Relaxed structures from a DFT study of a free-standing (001) film of 6 cation layers cut from tetragonal (P42/nmc) ZrO2; indexed on a 3.6 × 3.6 × 5.2 Å cell, with 2 H2O taken up on each face per 26 Å² cell

They can include metastable forms, forms that only their symmetry keeps from distorting, and reference structures, such as a clean host or a free molecule. Many lattices were held, and may come from another functional. Learned potentials proposed many of the starting structures, and made any amorphous part.

A film (8 H, 28 O and 12 Zr atoms), relaxed in r2SCAN+rVV10:
48
Lattice="5.0837 0 0 0 5.0837 0 0 0 32" pbc="T T F"
H 0.962 4.498 7.008
O 1.121 0.363 7.106
H 3.729 2.364 7.105
H 0.241 0.805 7.247
O 4.014 1.827 7.851
O 1.421 2.713 8.201
H 2.17 3.371 8.319
O 3.407 4.362 8.559
Zr 2.347 0.917 9.043
Zr 4.804 3.207 9.452
O 0.912 4.844 9.868
O 3.692 1.647 10.447
O 1.183 2.107 10.801
O 3.984 4.052 11.245
Zr 0.131 0.553 11.748
Zr 2.67 2.791 12.135
O 1.434 4.372 12.627
O 3.765 1.262 13.121
O 1.198 1.68 13.46
O 3.547 3.682 13.895
Zr 2.283 0.134 14.439
Zr 4.812 2.402 14.809
O 1.026 3.908 15.37
O 3.734 0.905 15.791
O 1.213 1.237 16.11
O 3.83 3.389 16.523
Zr 0.137 4.797 17.126
Zr 2.649 2.058 17.454
O 1.031 3.224 18.089
O 3.925 0.708 18.44
O 1.39 0.749 18.751
O 3.471 3.122 19.224
Zr 0.139 2.106 19.78
Zr 2.639 4.755 20.083
O 0.864 3.778 20.692
O 3.915 1.037 21.052
O 1.386 1.113 21.386
O 3.372 3.784 21.958
Zr 0.088 4.861 22.423
Zr 2.662 2.052 22.765
O 0.756 3.085 23.381
H 0.118 2.336 23.52
O 4.166 1.081 23.626
O 1.598 0.462 23.938
H 2.525 4.23 24.52
H 1.068 0.786 24.674
O 2.959 3.35 24.709
H 3.864 3.522 24.992

A film (8 H, 28 O and 12 Zr atoms), relaxed in r2SCAN+rVV10:
48
Lattice="5.0837 0 0 0 5.0837 0 0 0 31.8" pbc="T T F"
H 4.655 1.128 7.028
O 0.536 1.239 7.011
H 2.52 3.772 7.016
H 0.942 0.351 7.142
O 2.044 4.031 7.811
O 2.918 1.436 8.183
H 3.925 2.653 8.297
O 4.569 3.401 8.498
Zr 1.293 2.324 8.982
Zr 3.399 4.937 9.386
O 0.055 0.887 9.733
O 1.866 3.753 10.396
O 2.35 1.262 10.73
O 4.226 4.122 11.241
Zr 0.775 0.189 11.669
Zr 3.005 2.754 12.089
O 4.649 1.581 12.476
O 1.45 3.839 13.076
O 1.924 1.252 13.378
O 3.827 3.521 13.929
Zr 0.37 2.334 14.351
Zr 2.587 4.878 14.767
O 4.217 0.976 15.18
O 1.032 3.789 15.751
O 1.505 1.294 16.049
O 3.405 4.107 16.62
Zr 5.035 0.206 17.033
Zr 2.167 2.749 17.449
O 3.794 1.562 17.871
O 0.613 3.832 18.422
O 1.088 1.244 18.724
O 2.972 3.502 19.324
Zr 4.616 2.329 19.711
Zr 1.762 4.894 20.131
O 3.395 0.962 20.559
O 0.187 3.821 21.07
O 0.671 1.33 21.404
O 2.482 4.196 22.067
Zr 4.222 0.146 22.414
Zr 1.244 2.759 22.818
O 3.052 1.682 23.303
H 3.696 2.429 23.504
O 4.703 3.646 23.616
O 0.493 1.052 23.988
H 1.594 4.732 24.658
H 0.017 1.311 24.784
O 2 3.844 24.789
H 2.966 3.955 24.773
